Relaxed structures: Cs2PdH2

In Cs2PdH2, a fraction x of the Cs atoms was replaced by Rb. Every composition used one cell of 10 atoms with 4 of these sites, and the atoms and the lattice relaxed.

Cs2PdH2 (I4/mmm), relaxed in PBEsol (VASP):
{"group": "I4/mmm", "cell": {"a": 4.405, "c": 13.151}, "sites": [["Cs", "4e", 0, 0, 0.3618], ["H", "4e", 0, 0, 0.128], ["Pd", "2a", 0, 0, 0]]}

Cs2PdH2 (I4/mmm), relaxed in LDA (GPAW):
{"group": "I4/mmm", "cell": {"a": 4.302, "c": 12.808}, "sites": [["Cs", "4e", 0, 0, 0.3602], ["H", "4e", 0, 0, 0.1299], ["Pd", "2a", 0, 0, 0]]}

Cs2PdH2 (started in I4/mmm), relaxed in N12 (VASP):
{"group": "Fmmm", "cell": {"a": 6.354, "b": 6.356, "c": 13.43}, "sites": [["Cs", "8i", 0, 0, 0.363], ["H", "8i", 0, 0, 0.1255], ["Pd", "4a", 0, 0, 0]]}

Cs3RbPd2H4 (Amm2), relaxed in r2SCAN (VASP):
{"group": "Amm2", "cell": {"a": 6.305, "b": 6.31, "c": 13.238}, "sites": [["Cs", "2a", 0, 0, 0.6389], ["Cs", "2b", 0.5, 0, 0.1362], ["Cs", "2b", 0.5, 0, 0.858], ["H", "2a", 0, 0, 0.1329], ["H", "2a", 0, 0, 0.877], ["H", "2b", 0.5, 0, 0.3676], ["H", "2b", 0.5, 0, 0.6223], ["Pd", "2a", 0, 0, 0.0041], ["Pd", "2b", 0.5, 0, 0.4948], ["Rb", "2a", 0, 0, 0.3682]]}

Cs3RbPd2H4 (Amm2), relaxed in LDA (GPAW):
{"group": "Amm2", "cell": {"a": 6.04, "b": 6.043, "c": 12.71}, "sites": [["Cs", "2a", 0, 0, 0.6401], ["Cs", "2b", 0.5, 0, 0.1367], ["Cs", "2b", 0.5, 0, 0.8561], ["H", "2a", 0, 0, 0.137], ["H", "2a", 0, 0, 0.8743], ["H", "2b", 0.5, 0, 0.3643], ["H", "2b", 0.5, 0, 0.6258], ["Pd", "2a", 0, 0, 0.0047], ["Pd", "2b", 0.5, 0, 0.4949], ["Rb", "2a", 0, 0, 0.3664]]}

Cs3RbPd2H4 (Amm2), relaxed in N12 (VASP):
{"group": "Amm2", "cell": {"a": 6.295, "b": 6.298, "c": 13.33}, "sites": [["Cs", "2a", 0, 0, 0.6379], ["Cs", "2b", 0.5, 0, 0.1355], ["Cs", "2b", 0.5, 0, 0.8595], ["H", "2a", 0, 0, 0.1323], ["H", "2a", 0, 0, 0.8791], ["H", "2b", 0.5, 0, 0.3681], ["H", "2b", 0.5, 0, 0.6204], ["Pd", "2a", 0, 0, 0.0049], ["Pd", "2b", 0.5, 0, 0.494], ["Rb", "2a", 0, 0, 0.3684]]}

CsRbPdH2 (Cmcm), relaxed in PBEsol (VASP):
{"group": "Cmcm", "cell": {"a": 6.145, "b": 12.905, "c": 6.12}, "sites": [["Cs", "4c", 0, 0.3906, 0.25], ["H", "4c", 0, 0.1106, 0.75], ["H", "4c", 0, 0.3716, 0.75], ["Pd", "4c", 0, 0.2417, 0.75], ["Rb", "4c", 0, 0.1169, 0.25]]}

CsRbPdH2 (Cmcm), relaxed in r2SCAN (VASP):
{"group": "Cmcm", "cell": {"a": 6.261, "b": 13.054, "c": 6.231}, "sites": [["Cs", "4c", 0, 0.392, 0.25], ["H", "4c", 0, 0.1101, 0.75], ["H", "4c", 0, 0.3691, 0.75], ["Pd", "4c", 0, 0.2403, 0.75], ["Rb", "4c", 0, 0.1183, 0.25]]}

CsRbPdH2 (Cmcm), relaxed in LDA (GPAW):
{"group": "Cmcm", "cell": {"a": 6.005, "b": 12.569, "c": 5.978}, "sites": [["Cs", "4c", 0, 0.3932, 0.25], ["H", "4c", 0, 0.107, 0.75], ["H", "4c", 0, 0.3722, 0.75], ["Pd", "4c", 0, 0.2403, 0.75], ["Rb", "4c", 0, 0.1175, 0.25]]}

CsRbPdH2 (Cmcm), relaxed in N12 (VASP):
{"group": "Cmcm", "cell": {"a": 6.256, "b": 13.101, "c": 6.229}, "sites": [["Cs", "4c", 0, 0.3901, 0.25], ["H", "4c", 0, 0.1121, 0.75], ["H", "4c", 0, 0.3694, 0.75], ["Pd", "4c", 0, 0.2414, 0.75], ["Rb", "4c", 0, 0.117, 0.25]]}

CsRb3Pd2H4 (Amm2), relaxed in PBEsol (VASP):
{"group": "Amm2", "cell": {"a": 6.067, "b": 6.072, "c": 12.816}, "sites": [["Cs", "2b", 0.5, 0, 0.1395], ["H", "2a", 0, 0, 0.1268], ["H", "2a", 0, 0, 0.8634], ["H", "2b", 0.5, 0, 0.3734], ["H", "2b", 0.5, 0, 0.6359], ["Pd", "2a", 0, 0, 0.995], ["Pd", "2b", 0.5, 0, 0.5039], ["Rb", "2a", 0, 0, 0.3642], ["Rb", "2a", 0, 0, 0.6333], ["Rb", "2b", 0.5, 0, 0.8645]]}

CsRb3Pd2H4 (Amm2), relaxed in r2SCAN (VASP):
{"group": "Amm2", "cell": {"a": 6.168, "b": 6.175, "c": 12.935}, "sites": [["Cs", "2b", 0.5, 0, 0.141], ["H", "2a", 0, 0, 0.1249], ["H", "2a", 0, 0, 0.8629], ["H", "2b", 0.5, 0, 0.375], ["H", "2b", 0.5, 0, 0.6359], ["Pd", "2a", 0, 0, 0.9937], ["Pd", "2b", 0.5, 0, 0.5046], ["Rb", "2a", 0, 0, 0.3641], ["Rb", "2a", 0, 0, 0.6326], ["Rb", "2b", 0.5, 0, 0.8653]]}

CsRb3Pd2H4 (Amm2), relaxed in LDA (GPAW):
{"group": "Amm2", "cell": {"a": 5.928, "b": 5.932, "c": 12.476}, "sites": [["Cs", "2b", 0.5, 0, 0.1412], ["H", "2a", 0, 0, 0.1284], ["H", "2a", 0, 0, 0.8606], ["H", "2b", 0.5, 0, 0.3722], ["H", "2b", 0.5, 0, 0.639], ["Pd", "2a", 0, 0, 0.9944], ["Pd", "2b", 0.5, 0, 0.5047], ["Rb", "2a", 0, 0, 0.3625], ["Rb", "2a", 0, 0, 0.6329], ["Rb", "2b", 0.5, 0, 0.8642]]}

CsRb3Pd2H4 (Amm2), relaxed in N12 (VASP):
{"group": "Amm2", "cell": {"a": 6.164, "b": 6.17, "c": 13.008}, "sites": [["Cs", "2b", 0.5, 0, 0.1405], ["H", "2a", 0, 0, 0.1242], ["H", "2a", 0, 0, 0.8645], ["H", "2b", 0.5, 0, 0.3753], ["H", "2b", 0.5, 0, 0.634], ["Pd", "2a", 0, 0, 0.9942], ["Pd", "2b", 0.5, 0, 0.5038], ["Rb", "2a", 0, 0, 0.3646], ["Rb", "2a", 0, 0, 0.633], ["Rb", "2b", 0.5, 0, 0.8659]]}

Rb2PdH2 (I4/mmm), relaxed in PBEsol (VASP):
{"group": "I4/mmm", "cell": {"a": 4.242, "c": 12.682}, "sites": [["H", "4e", 0, 0, 0.1329], ["Pd", "2a", 0, 0, 0], ["Rb", "4e", 0, 0, 0.3644]]}

Rb2PdH2 (I4/mmm), relaxed in LDA (GPAW):
{"group": "I4/mmm", "cell": {"a": 4.144, "c": 12.346}, "sites": [["H", "4e", 0, 0, 0.1352], ["Pd", "2a", 0, 0, 0], ["Rb", "4e", 0, 0, 0.3638]]}

Rb2PdH2 (started in I4/mmm), relaxed in N12 (VASP):
{"group": "Fmmm", "cell": {"a": 6.092, "b": 6.093, "c": 12.833}, "sites": [["H", "8i", 0, 0, 0.1314], ["Pd", "4a", 0, 0, 0], ["Rb", "8i", 0, 0, 0.3644]]}
